Relaxed point defects in GdAlMgO4 (Pnma)

Each is one defect in a periodic cell, named by the atoms that it adds and removes. Nearby atoms may have rearranged, and its site needn't be the most stable one. Unless it was free, the lattice is the bulk crystal's, which may come from another functional.

One interstitial H atom (Al8Gd8HMg8O32, net moment 0.4 μB), relaxed in r2SCAN with the lattice free:
57
Lattice="0.0001 -6.0042 -0.0001 -9.0373 0.0001 -0.0134 -0.0154 -15.0109 -10.7394" pbc="T T T"
O -3.532 -20.264 -10.516
O -3.543 -17.262 -10.483
O -0.816 -17.262 -9.878
O -0.816 -14.26 -9.879
Al -5.261 -14.26 -9.682
Mg -8.405 -18.769 -9.625
Al -5.24 -17.262 -9.62
Mg -8.405 -15.756 -9.624
Gd -2.292 -15.757 -9.054
Gd -2.292 -12.764 -9.054
O -7.017 -17.262 -9.02
O -7.023 -14.26 -9.022
O -4.722 -15.729 -8.535
O -4.722 -12.792 -8.535
O -0.186 -15.765 -7.565
O -0.186 -12.756 -7.565
H -4.913 -14.259 -7.276
Gd -6.866 -15.793 -7.125
O -2.487 -14.26 -7.145
Gd -6.867 -12.727 -7.124
O -2.465 -11.258 -7.146
Al -0.708 -14.26 -6.494
Mg -3.783 -12.665 -6.47
Al -0.702 -11.258 -6.485
Mg -3.783 -9.851 -6.47
O -5.185 -14.26 -6.33
O -5.294 -11.258 -6.235
O -8.052 -11.258 -5.593
O -8.016 -8.256 -5.608
O -1.066 -12.763 -5.138
O -1.066 -9.753 -5.138
O -3.786 -9.748 -4.49
O -3.787 -6.763 -4.49
Al -8.387 -9.755 -4.253
Al -8.387 -6.756 -4.253
Mg -5.237 -11.258 -4.224
Mg -5.192 -8.256 -4.149
Gd -2.275 -8.256 -3.66
O -6.61 -9.747 -3.603
O -6.61 -6.764 -3.603
Gd -2.296 -5.253 -3.64
O -8.919 -8.255 -3.187
O -8.918 -5.253 -3.182
O -4.396 -8.256 -2.186
O -4.398 -5.253 -2.203
O -2.1 -6.756 -1.771
O -2.1 -3.751 -1.771
Gd -6.826 -8.255 -1.696
Gd -6.823 -5.253 -1.725
Mg -0.705 -5.254 -1.156
Mg -0.709 -2.251 -1.155
Al -3.873 -6.75 -1.137
Al -3.873 -3.757 -1.137
O -8.299 -6.754 -0.892
O -8.299 -3.753 -0.892
O -5.575 -3.758 -0.247
O -5.575 -0.745 -0.247
